Relaxed structures from a DFT study of a free-standing 2.1 nm diameter [111] nanowire of Al (Fm-3m); 151 atoms per repeat

They can include metastable forms, forms that only their symmetry keeps from distorting, and reference structures, such as a clean host or a free molecule. Many lattices were held, and may come from another functional.

A wire (151 Al atoms), relaxed in PBEsol:
151
Lattice="6.908 0 0 0 31.3 0 0 -15.65 27.1066" pbc="T F F"
Al 0.092 5.322 3.737
Al 6.816 10.328 3.737
Al 2.319 6.983 3.756
Al 4.589 8.667 3.756
Al 4.653 6.102 4.93
Al 2.255 9.548 4.931
Al 0 7.825 5.015
Al 0.076 2.929 5.072
Al 2.351 4.547 5.109
Al 4.557 11.103 5.109
Al 6.832 12.721 5.072
Al 4.644 3.673 6.362
Al 2.264 11.977 6.362
Al 0.092 0.575 6.477
Al 2.351 2.151 6.492
Al 0.035 5.384 6.502
Al 2.312 7.032 6.494
Al 4.596 8.618 6.494
Al 6.873 10.266 6.502
Al 4.557 13.499 6.492
Al 6.816 15.075 6.477
Al 4.653 1.219 7.75
Al 2.255 14.431 7.75
Al 4.611 6.157 7.831
Al 2.297 9.493 7.831
Al 2.319 -0.238 7.926
Al 0.035 2.939 7.913
Al 2.32 4.566 7.909
Al 0 7.825 7.86
Al 4.588 11.084 7.909
Al 6.873 12.711 7.913
Al 4.589 15.888 7.926
Al 4.611 3.703 9.248
Al 2.297 11.947 9.248
Al 0 0.431 9.284
Al 2.312 2.108 9.337
Al 0.012 5.373 9.307
Al 2.311 7.021 9.314
Al 4.597 8.629 9.314
Al 6.896 10.277 9.307
Al 4.596 13.542 9.337
Al 0 15.219 9.284
Al 4.589 -1.08 9.384
Al 2.319 16.73 9.384
Al 2.255 -0.504 10.734
Al 4.596 1.315 10.71
Al 0 2.895 10.707
Al 2.311 4.556 10.737
Al 4.613 6.18 10.704
Al 0 7.825 10.714
Al 2.295 9.47 10.704
Al 4.597 11.094 10.737
Al 0 12.755 10.707
Al 2.312 14.335 10.71
Al 4.653 16.154 10.734
Al 6.816 -1.928 10.813
Al 0.092 17.578 10.813
Al 6.873 0.498 12.142
Al 2.297 2.036 12.136
Al 4.597 3.752 12.13
Al 0 5.366 12.133
Al 2.309 7 12.124
Al 4.599 8.65 12.124
Al 0 10.284 12.133
Al 2.311 11.898 12.13
Al 4.611 13.614 12.136
Al 0.035 15.152 12.142
Al 4.557 -1.127 12.17
Al 2.351 16.777 12.17
Al 6.832 -1.968 13.553
Al 2.264 -0.479 13.553
Al 4.588 1.308 13.553
Al 6.896 2.922 13.553
Al 2.295 4.535 13.553
Al 4.599 6.175 13.553
Al 0 7.825 13.553
Al 2.309 9.475 13.553
Al 4.613 11.115 13.553
Al 0.012 12.728 13.553
Al 2.32 14.342 13.553
Al 4.644 16.129 13.553
Al 0.076 17.618 13.553
Al 4.557 -1.127 14.936
Al 2.351 16.777 14.936
Al 6.873 0.498 14.965
Al 2.297 2.036 14.97
Al 4.597 3.752 14.976
Al 0 5.366 14.973
Al 2.309 7 14.983
Al 4.599 8.65 14.983
Al 0 10.284 14.973
Al 2.311 11.898 14.976
Al 4.611 13.614 14.97
Al 0.035 15.152 14.965
Al 6.816 -1.928 16.294
Al 0.092 17.578 16.294
Al 2.255 -0.504 16.372
Al 4.596 1.315 16.396
Al 0 2.895 16.4
Al 2.311 4.556 16.369
Al 4.613 6.18 16.403
Al 0 7.825 16.393
Al 2.295 9.47 16.403
Al 4.597 11.094 16.369
Al 0 12.755 16.4
Al 2.312 14.335 16.396
Al 4.653 16.154 16.372
Al 4.589 -1.08 17.723
Al 2.319 16.73 17.723
Al 0 0.431 17.822
Al 2.312 2.108 17.77
Al 0.012 5.373 17.799
Al 2.311 7.021 17.792
Al 4.597 8.629 17.792
Al 6.896 10.277 17.8
Al 4.596 13.542 17.77
Al 0 15.219 17.822
Al 4.611 3.703 17.859
Al 2.297 11.947 17.859
Al 2.319 -0.238 19.181
Al 0.035 2.939 19.193
Al 2.32 4.566 19.197
Al 0 7.825 19.246
Al 4.588 11.084 19.197
Al 6.873 12.711 19.193
Al 4.589 15.888 19.181
Al 4.611 6.157 19.276
Al 2.297 9.493 19.276
Al 4.653 1.219 19.357
Al 2.255 14.431 19.357
Al 0.092 0.575 20.629
Al 2.351 2.151 20.614
Al 0.035 5.384 20.604
Al 2.312 7.032 20.612
Al 4.596 8.618 20.612
Al 6.873 10.266 20.604
Al 4.557 13.499 20.614
Al 6.816 15.075 20.629
Al 4.644 3.673 20.745
Al 2.264 11.977 20.745
Al 0.076 2.929 22.034
Al 2.351 4.547 21.997
Al 4.557 11.103 21.997
Al 6.832 12.721 22.034
Al 0 7.825 22.091
Al 4.653 6.102 22.176
Al 2.255 9.548 22.176
Al 0.092 5.322 23.37
Al 2.319 6.983 23.35
Al 4.589 8.667 23.35
Al 6.816 10.328 23.37

A wire (151 Al atoms), relaxed in r2SCAN:
151
Lattice="6.908 0 0 0 31.3 0 0 -15.65 27.1066" pbc="T F F"
Al 0.134 5.334 3.798
Al 2.336 6.982 3.822
Al 4.572 8.668 3.822
Al 6.774 10.317 3.798
Al 4.681 6.122 4.992
Al 2.228 9.528 4.992
Al 0.137 2.963 5.132
Al 0 7.825 5.062
Al 6.771 12.687 5.132
Al 2.389 4.581 5.181
Al 4.519 11.07 5.181
Al 4.677 3.706 6.419
Al 2.231 11.944 6.42
Al 0.134 0.622 6.518
Al 0.058 5.398 6.545
Al 2.317 7.043 6.543
Al 4.591 8.607 6.543
Al 6.85 10.252 6.545
Al 6.774 15.028 6.518
Al 2.389 2.196 6.557
Al 4.519 13.454 6.557
Al 4.68 1.262 7.798
Al 2.228 14.388 7.798
Al 0.058 2.969 7.947
Al 4.625 6.17 7.87
Al 0 7.825 7.897
Al 2.283 9.48 7.87
Al 6.85 12.681 7.948
Al 2.336 -0.181 7.958
Al 2.341 4.592 7.954
Al 4.567 11.058 7.954
Al 4.572 15.831 7.958
Al 0 0.471 9.307
Al 4.625 3.73 9.278
Al 0.021 5.39 9.335
Al 2.315 7.027 9.343
Al 4.593 8.624 9.343
Al 6.887 10.261 9.335
Al 2.283 11.92 9.279
Al 0 15.179 9.308
Al 4.572 -1.024 9.418
Al 2.317 2.145 9.371
Al 4.591 13.505 9.371
Al 2.336 16.674 9.418
Al 2.228 -0.441 10.748
Al 4.591 1.363 10.726
Al 0 2.926 10.725
Al 4.615 6.189 10.72
Al 0 7.825 10.732
Al 2.293 9.461 10.721
Al 0 12.724 10.725
Al 2.317 14.287 10.726
Al 4.68 16.091 10.748
Al 6.774 -1.869 10.833
Al 2.315 4.578 10.757
Al 4.593 11.072 10.757
Al 0.134 17.519 10.833
Al 2.283 2.076 12.145
Al 4.593 3.78 12.14
Al 0 5.382 12.143
Al 2.307 7.006 12.135
Al 4.601 8.644 12.135
Al 0 10.268 12.143
Al 2.315 11.871 12.14
Al 4.625 13.574 12.145
Al 4.519 -1.048 12.177
Al 6.85 0.542 12.151
Al 0.058 15.108 12.151
Al 2.389 16.698 12.177
Al 6.771 -1.899 13.553
Al 2.231 -0.412 13.553
Al 4.567 1.359 13.553
Al 6.887 2.954 13.553
Al 2.293 4.554 13.553
Al 4.601 6.187 13.553
Al 0 7.825 13.553
Al 2.307 9.463 13.553
Al 4.615 11.096 13.553
Al 0.021 12.696 13.553
Al 2.341 14.291 13.553
Al 4.677 16.062 13.553
Al 0.137 17.549 13.553
Al 4.519 -1.048 14.93
Al 2.389 16.698 14.93
Al 6.85 0.542 14.956
Al 2.283 2.076 14.962
Al 4.593 3.779 14.967
Al 0 5.382 14.964
Al 2.307 7.006 14.972
Al 4.601 8.644 14.972
Al 0 10.268 14.964
Al 2.315 11.87 14.967
Al 4.625 13.574 14.962
Al 0.058 15.108 14.956
Al 6.774 -1.869 16.273
Al 2.315 4.578 16.35
Al 0.134 17.519 16.273
Al 2.228 -0.441 16.359
Al 4.591 1.363 16.381
Al 0 2.926 16.381
Al 4.615 6.189 16.386
Al 0 7.825 16.374
Al 2.293 9.461 16.386
Al 4.593 11.072 16.35
Al 0 12.724 16.382
Al 2.318 14.287 16.381
Al 4.68 16.091 16.359
Al 4.572 -1.024 17.689
Al 2.317 2.145 17.736
Al 4.591 13.505 17.736
Al 2.336 16.674 17.689
Al 0 0.471 17.799
Al 4.625 3.73 17.828
Al 0.021 5.389 17.772
Al 2.315 7.026 17.764
Al 4.593 8.623 17.764
Al 6.887 10.26 17.772
Al 2.283 11.92 17.828
Al 0 15.179 17.799
Al 2.336 -0.181 19.149
Al 4.572 15.831 19.149
Al 0.058 2.969 19.159
Al 2.341 4.592 19.153
Al 4.625 6.17 19.237
Al 0 7.825 19.21
Al 2.283 9.48 19.237
Al 4.567 11.058 19.153
Al 6.85 12.681 19.159
Al 4.68 1.262 19.309
Al 2.228 14.388 19.309
Al 2.389 2.196 20.549
Al 4.519 13.454 20.55
Al 0.134 0.622 20.588
Al 0.058 5.398 20.562
Al 2.318 7.043 20.563
Al 4.591 8.607 20.563
Al 6.85 10.252 20.562
Al 6.774 15.028 20.589
Al 4.677 3.706 20.687
Al 2.231 11.944 20.687
Al 2.389 4.58 21.926
Al 4.519 11.069 21.926
Al 0.137 2.963 21.974
Al 0 7.825 22.045
Al 6.771 12.687 21.974
Al 4.681 6.122 22.115
Al 2.228 9.528 22.115
Al 0.134 5.333 23.308
Al 2.336 6.982 23.284
Al 4.572 8.668 23.284
Al 6.774 10.316 23.309
